Relaxed surfaces of Cd4Ta2O9 (P21/c)

Miller indices refer to the conventional cell with roughly a = 9.8 Å, b = 5.5 Å, c = 17.0 Å, beta = 125.6°. A slab's termination, or an adsorbate's site, needn't be the most stable one. Unless it was free, the lattice is the bulk crystal's, which may come from another functional.

A (101) slab (32 Cd, 72 O and 16 Ta atoms), relaxed in r2SCAN with the first 42 atoms held:
120
Lattice="5.4569 0 0 0 23.8838 0 0 0 25.7709" pbc="T T F"
O 2.067 20.327 10.783
O 4.343 13.855 11.208
Cd 2.744 18.134 11.292
O 3.652 22.53 11.349
O 4.905 6.213 11.354
Cd 0 0 11.463
Cd 0 11.942 11.463
O 1.805 1.354 11.577
Cd 2.713 5.749 11.634
O 0.552 17.67 11.572
O 1.114 10.029 11.718
O 3.39 3.557 12.144
O 2.065 14.887 12.321
Cd 5.365 15.517 12.339
Cd 0.095 2.988 12.44
Ta 2.759 9.331 12.415
O 4.41 20.1 12.438
Ta 2.685 21.209 12.39
O 3.663 11.015 12.525
O 1.678 7.559 12.63
O 1.135 22.336 12.631
O 4.407 8.331 13.141
O 3.864 17.438 13.14
O 0.934 4.875 13.246
Cd 2.823 12.903 13.331
O 1.682 19.675 13.333
Cd 2.636 0.374 13.432
O 4.793 1.004 13.45
Ta 0.031 6.56 13.356
Ta 5.413 18.566 13.381
O 0.661 12.334 13.627
O 3.842 5.861 14.053
Cd 5.441 10.141 14.137
O 4.534 14.537 14.194
O 3.28 22.104 14.199
Cd 2.728 3.949 14.308
Cd 2.728 15.89 14.308
O 2.177 9.677 14.417
O 0.923 17.244 14.422
Cd 0.016 21.64 14.479
O 1.614 2.036 14.563
O 4.796 19.447 14.988
O 5.451 0.331 7.128
O 3.924 9.73 7.221
O 0.286 12.38 7.159
O 1.073 21.194 7.187
O 4.947 16.592 7.845
O 0.645 4.374 7.898
Ta 5.265 10.773 7.917
Ta 0.022 22.526 7.858
Cd 2.649 5.02 7.993
Cd 2.782 16.444 8.052
Cd 0.115 2.142 8.328
O 3.743 21.969 8.319
O 4.237 6.443 8.419
Cd 5.392 14.167 8.385
Cd 2.928 8.189 8.468
Cd 2.53 20.105 8.512
O 1.188 9.635 8.62
O 3.201 14.366 8.566
O 1.665 18.105 8.824
O 2.185 1.833 8.85
Ta 0.013 5.314 9.489
O 1.427 6.671 9.52
O 4.57 11.373 9.505
Ta 5.432 17.352 9.496
O 4.484 19.026 9.479
Cd 2.822 23.617 9.532
O 3.88 4.102 9.57
O 0.742 22.75 9.587
Cd 2.497 10.987 9.799
O 1.062 15.573 9.792
O 4.403 1.538 10.246
O 1.747 12.859 10.405
O 3.803 16.396 10.358
Ta 2.798 2.613 10.517
O 1.173 3.996 10.507
Ta 2.718 14.515 10.469
Cd 5.341 20.768 10.544
Cd 0.156 8.363 10.557
O 3.418 8.906 10.63
O 0.689 6.985 15.141
Cd 2.884 7.528 15.214
Cd 2.612 19.007 15.227
Ta 5.446 1.375 15.302
O 3.902 11.894 15.264
Ta 0.069 13.277 15.254
O 4.475 3.031 15.366
O 1.074 23.379 15.412
O 1.674 14.353 15.525
O 3.791 0.318 15.979
Cd 5.226 4.904 15.972
O 1.151 11.789 16.201
Cd 0.094 16.157 16.239
O 3.47 17.024 16.184
O 1.841 4.517 16.266
O 4.155 9.219 16.251
Ta 2.741 10.577 16.282
O 1.755 20.749 16.291
Ta 2.703 22.423 16.275
O 4.914 14.058 16.921
O 4.393 21.67 16.947
O 0.473 1.524 17.205
O 3.917 6.255 17.151
Cd 0.2 7.701 17.302
Cd 5.259 19.669 17.259
Cd 2.664 1.724 17.386
O 1.509 9.447 17.352
Cd 2.843 13.749 17.443
O 1.015 17.806 17.452
Cd 0.054 23.33 17.718
Cd 5.377 10.87 17.778
Ta 2.537 5.117 17.854
O 3.373 11.516 17.872
Ta 2.751 17.248 17.913
O 2.219 23.182 17.926
O 3.014 3.511 18.612
O 1.196 6.16 18.55
O 2.722 15.56 18.643
O 3.802 18.581 18.584

A (001) slab (16 Cd, 36 O and 8 Ta atoms), relaxed in r2SCAN with the first 22 atoms held:
60
Lattice="5.4569 0 0 0 9.7332 0 0 0 28.8612" pbc="T T F"
Ta 2.772 1.629 12.115
Ta 0.031 6.429 12.132
O 4.322 0.573 12.578
O 3.39 3.284 12.904
O 0.934 4.998 13.028
O 3.842 6.269 13.105
Cd 2.82 8.279 13.052
O 0.664 7.758 13.406
Cd 0.095 2.995 13.477
O 1.805 1.165 13.732
Cd 0 0 14.431
Cd 2.728 4.867 14.431
O 3.652 8.568 15.129
Cd 5.362 6.738 15.384
O 4.793 1.976 15.456
Cd 2.636 1.454 15.81
O 1.614 3.464 15.756
O 4.523 4.735 15.834
O 2.067 6.45 15.958
O 1.135 9.161 16.283
Ta 5.426 3.304 16.729
Ta 2.685 8.105 16.746
Cd 2.959 4.88 7.914
O 4.197 3.255 8.065
Cd 2.853 1.599 8.499
O 3.449 6.809 8.458
O 1.075 4.558 8.791
O 1.159 8.396 8.804
O 0.792 1.698 8.903
O 3.813 9.507 8.908
Cd 0.1 6.542 9.006
Ta 5.435 3.194 9.668
Ta 2.776 8.164 9.675
Cd 0.004 0.057 10.472
O 3.869 2.271 10.496
O 4.828 4.951 10.717
O 1.687 6.756 10.941
O 4.437 7.719 10.938
O 2.159 9.618 11.16
O 1.165 2.712 11.306
Cd 2.685 4.783 11.336
O 4.393 7.312 17.464
O 3.206 0.199 17.73
Cd 2.763 4.99 17.718
O 1.008 1.912 17.907
O 3.775 2.939 17.99
Cd 5.346 9.657 17.956
O 0.554 4.818 18.112
O 1.639 7.47 18.338
Ta 2.618 1.69 19.241
Ta 0.038 6.552 19.161
O 3.91 5.546 19.624
O 4.794 8.29 19.92
Cd 5.189 3.709 20.035
O 2.066 0.085 20.238
O 1.697 2.872 20.28
Cd 2.728 7.64 20.303
O 4.213 1.794 20.394
O 1.044 6.258 20.676
Cd 0.099 0.323 20.913

A (100) slab (32 Cd, 72 O and 16 Ta atoms), relaxed in r2SCAN with the first 46 atoms held:
120
Lattice="5.4569 0 0 0 16.9689 0 0 0 29.6642" pbc="T T F"
Cd 2.728 2.766 12.036
Ta 0.031 5.545 12.015
Cd 0 11.251 12.036
Ta 2.698 14.03 12.015
Ta 2.759 8.471 12.057
Ta 5.426 16.956 12.057
O 3.842 4.654 12.437
O 4.407 7.286 12.406
O 4.343 13.138 12.437
O 3.778 15.771 12.406
O 4.523 1.537 12.725
O 3.663 10.022 12.725
O 0.664 5.253 13.832
O 2.065 13.737 13.832
Cd 2.744 0.173 13.951
Cd 5.441 8.658 13.951
Cd 5.362 3.045 14.118
Cd 2.82 5.84 14.06
O 2.177 8.127 14.059
Cd 2.823 11.53 14.118
Cd 5.365 14.325 14.06
O 0.552 16.611 14.059
O 2.067 2.41 14.206
O 0.661 10.894 14.206
O 3.652 4.295 15.479
O 4.322 7.382 15.458
O 4.534 12.78 15.479
O 3.864 15.866 15.458
O 4.41 1.64 15.689
O 3.775 10.125 15.689
Ta 2.685 2.701 16.016
Cd 0 5.532 16.04
Ta 0.044 11.186 16.016
Cd 2.728 14.017 16.04
Ta 2.772 8.363 16.064
Ta 5.413 16.848 16.064
O 1.682 0.94 16.39
O 1.047 9.424 16.39
O 1.135 3.683 16.622
O 1.805 6.77 16.601
O 1.593 12.167 16.622
O 0.923 15.254 16.601
O 4.796 0.171 17.874
O 3.39 8.655 17.874
Cd 0.095 8.02 17.962
Cd 2.634 16.504 17.962
O 4.689 7.131 7.32
O 3.496 15.615 7.32
O 3.979 1.718 7.394
O 4.206 10.203 7.394
O 3.981 4.497 7.778
O 4.204 12.982 7.778
O 1.28 4.222 7.874
Cd 2.958 8.434 7.888
O 1.448 12.706 7.874
Cd 5.228 16.919 7.888
Ta 2.824 2.926 8.12
Ta 5.362 11.411 8.12
Ta 5.435 5.696 8.164
Ta 2.75 14.181 8.164
O 1.464 1.516 8.562
O 1.264 10 8.562
O 1.578 6.85 8.701
O 1.15 15.335 8.701
Cd 0.213 8.381 9.798
Cd 2.516 16.866 9.798
Cd 0.065 2.445 9.948
O 3.374 3.099 9.913
Cd 2.664 10.93 9.948
O 4.812 11.583 9.913
O 4.872 5.9 10.011
O 3.313 14.385 10.011
Cd 2.662 5.477 10.068
Cd 0.066 13.961 10.068
O 4.697 0.23 10.258
O 3.488 8.715 10.258
O 0.937 4.035 11.237
O 1.792 12.52 11.237
O 1.578 0.915 11.582
O 1.15 9.399 11.582
O 1.668 6.735 11.711
O 1.06 15.22 11.711
O 3.298 2.932 18.012
Cd 2.629 5.237 18.012
O 4.888 11.416 18.012
Cd 0.1 13.722 18.012
Cd 0.032 2.399 18.103
Cd 2.696 10.883 18.103
O 4.766 5.796 18.244
O 3.419 14.28 18.244
O 1.854 1.038 19.422
O 0.874 9.523 19.422
O 1.08 3.774 19.604
O 1.584 6.46 19.602
O 1.648 12.258 19.604
O 1.144 14.945 19.602
Ta 2.732 2.654 20.003
Ta 5.453 11.138 20.003
Ta 5.42 5.547 20.096
Cd 2.79 8.329 20.063
Ta 2.765 14.032 20.096
Cd 5.395 16.814 20.063
O 4.446 1.825 20.388
O 3.683 4.444 20.449
O 3.74 10.31 20.388
O 4.502 12.929 20.449
O 4.609 7.146 20.758
O 3.577 15.63 20.758
Cd 0.135 2.914 21.833
Cd 2.585 5.891 21.824
Cd 2.593 11.398 21.833
Cd 0.143 14.376 21.824
Cd 2.435 0.092 21.901
O 2.224 2.304 21.856
O 0.508 5.026 21.937
Cd 0.293 8.577 21.901
O 0.504 10.789 21.856
O 2.22 13.511 21.937
O 2.272 7.958 22.255
O 0.457 16.443 22.255

A (10-1) slab (32 Cd, 72 O and 16 Ta atoms), relaxed in r2SCAN with the first 71 atoms held:
120
Lattice="5.4569 0 0 0 13.9615 0 0 0 35.0319" pbc="T T F"
O 4.534 6.259 11.731
O 1.593 5.101 12.317
Cd 2.713 3.192 12.819
O 0.552 10.211 12.766
O 4.523 12.529 12.761
Cd 2.728 6.95 12.901
Cd 2.728 13.931 12.901
O 0.934 1.371 13.041
O 4.905 3.689 13.035
Cd 2.744 10.708 12.982
O 3.864 8.799 13.485
O 0.923 7.642 14.07
O 3.842 1.286 14.312
Cd 0.092 5.562 14.346
Ta 0.031 2.258 14.478
Ta 5.413 9.256 14.544
O 2.067 12.394 14.474
Cd 5.362 12.965 14.766
O 1.678 3.429 14.871
O 3.392 5.913 14.87
O 4.41 10.913 15.248
O 1.682 9.937 15.42
O 0.664 0.976 15.798
O 4.407 3.459 15.797
Cd 2.634 7.885 15.902
Ta 2.685 11.595 16.124
Ta 2.759 4.631 16.191
O 4.796 8.456 16.194
Cd 2.82 1.327 16.322
O 1.114 5.603 16.356
O 3.652 13.209 16.598
O 1.135 12.051 17.183
O 2.177 3.2 17.633
O 3.663 5.517 17.627
Cd 0.016 10.142 17.686
Cd 5.441 3.697 17.849
Cd 0 6.919 17.767
Cd 0 13.9 17.767
O 1.794 8.321 17.908
O 3.28 10.639 17.902
O 4.322 1.787 18.352
O 1.805 0.63 18.937
O 4.343 8.236 19.179
Cd 2.636 12.512 19.213
O 0.661 5.382 19.341
Ta 2.698 9.208 19.344
Ta 2.772 2.244 19.411
Cd 2.823 5.954 19.633
O 1.05 10.379 19.738
O 4.793 12.863 19.736
O 3.775 3.902 20.115
O 1.047 2.926 20.287
O 2.065 7.926 20.665
O 3.778 10.409 20.664
Cd 0.095 0.873 20.769
Ta 0.044 4.583 20.991
O 3.39 1.445 21.061
Ta 5.426 11.581 21.057
Cd 5.365 8.277 21.189
O 1.614 12.553 21.223
O 4.534 6.197 21.464
O 1.593 5.04 22.05
O 0.552 10.15 22.499
O 4.523 12.467 22.494
Cd 2.713 3.13 22.552
Cd 2.728 6.889 22.634
Cd 2.728 13.869 22.634
Cd 2.744 10.647 22.715
O 0.934 1.31 22.774
O 4.905 3.627 22.768
O 3.864 8.737 23.218
O 1.11 12.578 7.483
Cd 0.146 10.746 7.855
Cd 5.353 0.19 7.981
O 1.406 8.903 7.968
O 3.51 10.612 8.309
O 4.071 1.773 8.45
Cd 0.346 7.251 8.628
O 3.815 7.811 9.118
Cd 2.512 12.62 9.203
O 1.636 0.845 9.317
Ta 2.663 9.359 9.426
O 0.73 5.419 9.575
Ta 2.895 2.212 9.807
O 1.137 10.548 10.045
O 4.614 12.801 9.976
Cd 2.854 6.023 10.102
O 3.771 3.974 10.315
O 1.167 3.022 10.652
O 1.844 7.978 10.8
O 3.881 10.197 10.961
Cd 0.228 0.779 11.058
Ta 0.096 4.592 11.192
O 3.566 1.422 11.332
Ta 5.394 11.624 11.283
O 1.526 12.723 11.436
Cd 5.279 8.371 11.527
O 0.95 7.658 24.001
O 3.831 1.085 24.181
Ta 0.065 2.235 24.238
Cd 0.185 5.474 24.203
O 2.039 12.271 24.181
Ta 5.318 9.171 24.422
Cd 5.368 13.129 24.401
O 1.615 3.423 24.541
O 3.484 5.758 24.59
O 4.494 11.113 25.011
O 0.638 0.889 25.503
O 4.463 3.326 25.528
O 1.56 9.895 25.577
Ta 2.738 11.412 25.657
Cd 2.513 7.567 25.753
O 4.402 8.566 25.876
Cd 2.685 1.095 26.147
Ta 2.926 4.494 26.075
O 1.375 5.693 26.218
O 2.73 12.785 26.833
O 2.114 3.031 27.156
Cd 0.261 4.062 27.426
O 3.928 5.164 27.477

A (20-1) slab (48 Cd, 108 O and 24 Ta atoms), relaxed in r2SCAN:
180
Lattice="5.4569 0 0 0 29.5127 0 0 0 28.6902" pbc="T T F"
O 2.606 8.88 7.37
O 3.786 11.794 7.402
O 4.886 2.097 7.54
O 1.96 25.674 7.544
O 4.882 23.768 7.579
Cd 2.89 1.466 7.743
O 1.298 29.404 8.023
Ta 2.708 10.525 8.14
O 0.643 18.909 8.24
Ta 0.309 25.244 8.289
Cd 5.22 4.113 8.422
O 3.155 4.827 8.541
Cd 5.229 13.06 8.501
O 4.103 14.941 8.523
Cd 2.669 27.672 8.524
Cd 2.956 7.115 8.642
O 1.014 11.204 8.591
Cd 2.658 19.571 8.607
Cd 2.899 23.728 8.57
O 4.68 26.694 8.65
O 2.098 21.74 8.709
O 5.036 7.486 8.963
Ta 0.16 0.993 9.066
Cd 0.022 21.893 9.097
O 1.552 2.432 9.197
O 3.99 29.447 9.216
O 3.664 17.619 9.399
O 1.604 14.208 9.523
Ta 2.834 15.746 9.543
Cd 0.073 9.429 9.672
O 3.361 10.303 9.922
Ta 0.007 18.443 9.889
O 4.386 20.21 9.925
O 0.891 24.509 9.877
O 1.057 16.794 9.966
O 0.897 4.765 10.138
O 4.147 2.59 10.157
Ta 2.655 3.982 10.211
O 1.943 8.019 10.523
O 4.076 23.228 10.489
O 1.918 27.084 10.516
Cd 2.549 12.448 10.599
Cd 5.228 27.72 10.657
O 0.692 0.387 10.839
O 4.739 12.776 10.809
Cd 0.014 6.662 10.915
O 1.426 19.431 10.896
Cd 2.743 21.378 10.957
Cd 0.158 14.934 11.164
Cd 2.877 0.871 11.257
O 3.593 5.235 11.261
O 3.45 15.564 11.269
O 1.034 10.544 11.611
Ta 2.672 9.254 11.75
Ta 5.353 24.071 11.675
O 4.333 25.844 11.698
O 0.94 22.421 11.802
O 4.338 8.354 11.918
O 2.063 3.043 12.012
Cd 5.332 3.583 12.004
Cd 2.625 17.877 12.02
O 4.8 18.243 12.091
O 3.632 28.47 12.188
Ta 2.582 26.752 12.254
O 1.484 13.134 12.397
O 1.545 25.047 12.397
Ta 5.35 12.018 12.504
O 3.696 10.859 12.576
Cd 0.077 20.447 12.623
O 0.956 16.173 12.841
O 0.603 5.712 12.915
Cd 2.772 6.291 13.018
Cd 5.427 0.043 13.084
O 4.242 1.924 13.087
O 3.402 20.972 13.096
O 1.12 27.641 13.173
Cd 2.643 14.776 13.323
O 1.994 8.489 13.363
O 4.609 23.807 13.401
O 4.395 13.354 13.523
Cd 2.482 23.168 13.486
Cd 5.317 8.998 13.827
Ta 5.432 17.45 13.891
O 1.598 18.711 13.892
O 1.707 1.058 14.038
Ta 2.699 2.721 13.965
O 3.733 4.491 14.083
O 3.857 16.395 14.178
O 0.505 11.185 14.35
Cd 5.408 25.98 14.256
O 3.233 26.494 14.34
Cd 2.68 11.698 14.434
O 1.128 21.284 14.513
O 1.004 3.675 14.607
Ta 5.428 5.445 14.725
O 4.435 7.108 14.652
O 4.326 18.968 14.798
Ta 2.703 20.229 14.799
Cd 2.589 28.681 14.863
Cd 5.21 14.511 15.204
O 1.667 24.325 15.167
O 1.88 13.872 15.29
O 4.722 29.19 15.327
Cd 5.372 22.902 15.367
O 3.849 10.038 15.517
O 1.513 6.242 15.603
Cd 2.699 8.124 15.607
O 0.674 16.707 15.595
Cd 0.044 1.875 15.672
O 3.332 2.454 15.775
O 3.684 21.506 15.849
Cd 2.805 17.232 16.067
O 0.968 26.82 16.114
Ta 2.622 25.661 16.186
O 4.273 12.632 16.293
O 4.213 24.545 16.294
Ta 5.31 10.927 16.436
O 0.903 9.209 16.502
O 2.071 19.436 16.599
Cd 2.603 4.583 16.686
O 4.791 5.123 16.678
Cd 5.353 19.802 16.67
O 1.61 29.324 16.772
O 3.669 15.257 16.888
Ta 5.401 28.425 16.94
O 1.604 11.835 16.992
Ta 2.624 13.608 17.015
O 3.762 27.135 17.079
O 0.865 2.932 17.429
Cd 0.149 7.295 17.433
O 0.722 22.115 17.421
Cd 2.886 22.744 17.527
Cd 0.015 16.301 17.733
Cd 2.742 1.504 17.775
O 4.155 18.247 17.794
O 3.421 7.78 17.851
O 2.01 24.902 17.881
Cd 2.5 9.959 18.033
Cd 5.277 25.231 18.091
O 4.672 0.147 18.167
O 4.646 10.595 18.174
O 1.348 14.45 18.201
Ta 5.383 4.184 18.479
O 1.419 5.576 18.534
O 3.625 3.402 18.552
O 3.785 20.884 18.724
O 3.62 13.17 18.813
O 1.658 17.469 18.765
Ta 2.735 19.236 18.801
O 0.632 27.376 18.768
Cd 2.802 28.25 19.018
Ta 0.105 21.932 19.147
O 4.333 23.471 19.167
O 0.935 20.06 19.291
O 4.28 5.734 19.494
O 1.261 8.232 19.474
Ta 2.888 7.174 19.624
Cd 2.75 15.786 19.593
O 2.308 0.68 19.727
Cd 0.227 1.051 20.048
O 1.952 10.985 20.041
O 4.827 15.939 19.981
O 0.427 3.339 20.15
Cd 0.17 13.951 20.12
Cd 5.386 18.108 20.083
O 3.742 26.475 20.099
Cd 5.398 10.006 20.166
O 1.375 22.738 20.167
Cd 2.5 24.619 20.19
Cd 2.491 4.053 20.268
Ta 3.038 12.435 20.401
O 3.372 18.77 20.45
Ta 5.437 27.153 20.55
O 4.026 8.275 20.667
Cd 0.162 6.701 20.947
O 2.158 6.069 21.15
O 4.688 12.005 21.146
O 2.154 13.91 21.111
O 1.058 25.884 21.289
O 5.335 28.799 21.321

A (10-2) slab (32 Cd, 72 O and 16 Ta atoms), relaxed in r2SCAN:
120
Lattice="5.4569 0 0 0 17.0697 0 0 0 30.8215" pbc="T T F"
O 3.888 4.039 7.672
O 4.197 12.772 7.79
Cd 0.199 0.124 7.855
O 2.224 0.1 8.28
Cd 5.287 6.924 8.342
Cd 3.031 15.2 8.47
O 3.218 6.594 8.591
O 5.23 15.207 8.636
O 0.957 8.62 8.847
Ta 2.814 4.759 8.931
Cd 2.723 11.457 8.892
O 4.451 1.306 9.026
O 0.906 5.208 9.064
O 3.77 9.672 9.143
Ta 5.432 13.206 9.082
O 1.886 13.582 9.156
O 2.083 2.765 9.327
Cd 5.36 3.236 9.387
O 0.548 11.353 9.407
Ta 2.749 1.104 9.967
Ta 5.366 9.57 10.117
Cd 2.64 7.862 10.343
O 3.737 4.643 10.574
O 4.609 13.429 10.717
O 3.171 16.267 10.684
Cd 5.326 16.127 10.814
O 4.852 7.858 10.987
O 1.06 0.908 11.113
O 1.591 9.565 11.394
O 3.757 1.772 11.544
Cd 0.062 5.748 11.47
Cd 2.597 14.132 11.451
O 0.681 3.548 11.756
O 4.38 10.455 11.755
O 1.962 12.146 12.017
O 1.88 6.766 12.253
Cd 2.832 3.904 12.438
O 1.001 15.297 12.437
Ta 0.053 1.978 12.634
Cd 5.28 12.361 12.601
Ta 2.632 10.537 12.752
Cd 2.666 16.922 13.064
Cd 0.013 8.481 13.202
O 3.836 14.52 13.327
O 4.334 5.969 13.356
O 4.867 0.127 13.572
O 3.274 8.689 13.667
O 1.565 1.712 13.774
O 4.489 2.989 13.909
Ta 2.689 6.753 13.995
O 1.176 10.283 14.038
Ta 5.424 15.226 14.107
O 3.642 11.575 14.155
O 2.017 4.918 14.336
O 0.626 13.457 14.516
Cd 5.342 4.886 15.022
O 1.045 7.452 14.997
O 1.674 15.998 15.01
Cd 2.782 13.399 15.075
Cd 2.695 2.953 15.316
Cd 5.423 11.451 15.506
Cd 0.054 1.005 15.746
O 3.773 6.952 15.825
Cd 2.613 9.518 15.8
O 4.403 15.476 15.811
O 3.354 0.947 16.306
O 4.745 9.487 16.485
O 0.914 2.829 16.666
Ta 2.695 16.248 16.715
O 3.905 4.121 16.783
Ta 5.417 7.651 16.826
O 1.761 11.415 16.913
O 4.294 12.692 17.048
O 0.546 5.715 17.155
O 2.139 14.278 17.249
O 1.606 8.435 17.465
O 1.108 16.954 17.495
Cd 2.742 5.923 17.619
Cd 5.394 14.551 17.757
Ta 5.361 3.867 18.07
Cd 2.551 2.043 18.221
Ta 2.782 12.426 18.188
Cd 0.103 10.501 18.384
O 3.729 16.177 18.385
O 4.609 7.638 18.568
O 4.69 2.259 18.804
O 1.651 3.949 19.067
O 3.409 10.856 19.066
O 1.029 12.633 19.278
Cd 5.325 0.272 19.37
O 4.32 4.839 19.427
Cd 2.791 8.656 19.352
O 3.788 13.496 19.709
O 2.123 6.546 19.835
Cd 2.598 15.347 20.007
O 1.88 0.975 20.104
O 0.443 15.207 20.138
O 1.009 9.761 20.248
Cd 5.368 6.542 20.478
Ta 2.638 4.834 20.704
Ta 0.021 13.3 20.855
O 3.277 3.051 21.415
Cd 2.632 11.168 21.435
O 4.812 11.64 21.495
O 4.615 0.822 21.665
Ta 2.703 1.198 21.74
O 1.042 4.733 21.678
O 3.635 9.196 21.757
O 1.723 13.099 21.796
Cd 5.451 2.947 21.93
Ta 0.086 9.645 21.891
O 3.685 5.785 21.974
O 0.49 7.81 22.231
O 2.501 16.267 22.185
Cd 0.302 16.274 22.351
Cd 2.559 7.48 22.48
O 4.953 14.304 22.541
O 1.468 1.632 23.031
Cd 2.928 14.28 22.967
O 1.16 10.365 23.149

A (11-3) slab (48 Cd, 108 O and 24 Ta atoms), relaxed in r2SCAN:
180
Lattice="11.1585 0 0 -5.2602 16.9222 0 0 0 26.7394" pbc="T T F"
O 3.922 3.107 7.556
O 8.122 3.214 7.574
O -1.93 8.497 7.597
O 0.133 10.571 7.573
O 5.108 10.979 7.569
O 5.563 15.833 7.604
Cd 0.23 8.36 7.806
Cd -2.172 10.712 7.762
Cd 5.974 2.738 7.855
Cd 3.179 5.199 7.857
Cd 3.434 16.441 7.958
Cd 6.027 13.813 8.091
O 1.846 6.978 8.26
O -3.673 12.155 8.483
O 4.408 6.921 8.637
O 1.566 3.707 8.733
O 1.585 15.32 8.658
O 7.232 1.003 8.765
O 10.051 1.288 8.899
O 1.825 0.896 9.045
O 7.184 9.466 9.049
Ta 5.883 10.907 9.135
Ta 8.614 2.637 9.233
O -0.466 12.755 9.17
Ta 2.971 2.581 9.286
Ta -5.056 16.755 9.339
Cd 0.314 5.399 9.362
O 7.759 6.487 9.376
Ta -2.483 8.118 9.419
Ta 0.432 11.129 9.362
O 4.644 1.288 9.504
Ta 3.144 8.079 9.475
O 2.207 11.867 9.501
Cd -2.315 13.761 9.489
Cd 5.825 5.442 9.552
Cd 3.118 13.831 9.594
Ta 0.603 16.629 9.621
O 1.579 9.26 9.67
O -1.229 10 9.825
O 5.115 12.651 9.817
O -4.015 15.109 9.829
O 9.839 3.964 9.876
O 4.013 4.155 9.935
O -0.765 7.239 9.856
O 4.452 9.513 9.927
O 4.376 15.657 9.909
O 6.941 3.504 9.959
O -0.883 15.502 10.12
O 2.955 7.307 11.116
O 0.224 0.388 11.203
O 2.473 2.451 11.243
Cd 0.193 2.672 11.169
Cd 8.498 5.31 11.17
Cd 0.219 13.733 11.245
Cd -2.521 16.684 11.19
O 8.148 8.461 11.293
Cd 3.216 11.073 11.271
O 1.379 16.754 11.275
O 8.687 1.993 11.368
Cd 5.972 8.334 11.377
Cd 5.854 2.386 11.5
O 0.937 5.062 11.482
Cd 0.469 8.065 11.476
O 6.396 10.947 11.481
O 0.343 11.504 11.481
Cd 6.227 13.609 11.52
O 5.745 6.143 11.641
Cd -2.376 10.735 11.578
O -2.483 13.002 11.605
Cd 3.162 5.124 11.72
O 2.38 13.916 11.702
Cd 3.609 16.617 11.678
O 4.09 0.875 12.597
O 4.629 3.714 12.827
O -1.392 6.055 12.816
O -0.709 9.395 12.765
O 2.125 9.93 12.82
O 4.75 14.774 12.83
O 7.486 4.163 12.856
O 4.28 12.065 13.008
O -3.145 15.382 12.962
O -0.708 3.393 13.095
O -0.539 14.5 13.197
Ta 3.105 2.364 13.35
Ta 8.585 2.449 13.298
Ta 0.245 5.224 13.306
O 5.151 9.167 13.273
Ta 0.437 10.83 13.326
Ta 5.869 5.309 13.414
Cd -2.426 8.069 13.37
Cd 3.153 8.069 13.37
Ta 6.061 10.915 13.433
Ta -2.279 13.689 13.442
Ta 3.201 13.775 13.39
Cd -5.057 16.53 13.37
Cd 0.523 16.53 13.37
O 6.845 1.639 13.542
O 1.155 6.971 13.466
O 7.014 12.746 13.645
O 2.025 4.074 13.732
O 9.45 0.756 13.777
O 1.556 1.364 13.91
O 4.181 6.209 13.919
O 7.698 10.084 13.923
O -1.18 11.976 13.884
O 1.677 12.425 13.912
O 7.015 6.744 13.975
O 2.216 15.264 14.142
O 3.926 2.223 15.037
Cd 3.144 11.015 15.019
O 8.789 3.137 15.134
O 0.561 9.996 15.099
Cd -2.563 16.444 15.062
Cd 0.079 2.529 15.22
Cd 8.681 5.403 15.161
Cd 0.452 13.752 15.24
O 5.962 4.635 15.259
O -0.09 5.191 15.259
Cd 5.837 8.074 15.264
O 5.368 11.077 15.257
O -1.842 7.678 15.446
Cd 0.334 7.805 15.362
O -2.381 14.146 15.371
Cd 6.087 2.405 15.494
Cd 3.089 5.066 15.468
O 3.833 13.688 15.496
O 6.082 15.751 15.536
O -0.333 16.307 15.464
Cd 3.567 16.377 15.549
O 3.351 8.831 15.623
Cd -2.192 10.828 15.57
Cd 6.113 13.466 15.57
O 7.189 0.637 16.619
O 1.93 0.482 16.83
O 1.854 6.626 16.812
O 2.293 11.984 16.805
O -0.635 12.634 16.781
O 10.321 1.03 16.91
O 1.191 3.488 16.922
O 7.535 6.139 16.914
O 7.071 8.9 16.884
O -3.533 12.175 16.864
Cd 3.188 2.308 17.145
O 4.727 6.879 17.07
Ta 0.443 16.432 17.119
O 4.099 4.271 17.239
Cd 0.481 10.697 17.188
O 1.662 14.851 17.235
Cd 8.621 2.378 17.251
Ta -2.37 8.021 17.32
Ta 3.162 8.06 17.264
Ta 5.874 5.01 17.377
O -1.453 9.652 17.364
Cd 5.991 10.739 17.378
Ta -5.057 16.306 17.401
Ta -2.308 13.502 17.506
Ta 3.334 13.558 17.453
O 6.772 3.384 17.569
Ta 0.423 5.232 17.604
O -0.878 6.673 17.69
O 4.481 15.243 17.695
O -3.745 14.851 17.84
O 4.74 12.431 18.007
O -0.927 15.136 17.975
O 4.721 0.818 18.082
O 1.897 9.218 18.103
O -1.18 3.984 18.257
O 4.46 9.161 18.48
Cd 0.279 2.326 18.648
Cd -2.388 16.62 18.782
Cd 6.076 7.779 18.933
Cd 3.127 10.939 18.883
Cd 0.331 13.401 18.884
Cd 8.477 5.427 18.978
O 0.743 0.305 19.135
O 8.236 7.641 19.142
O 1.197 5.16 19.17
O 6.173 5.568 19.166
O -1.816 12.925 19.166
O 2.384 13.032 19.183
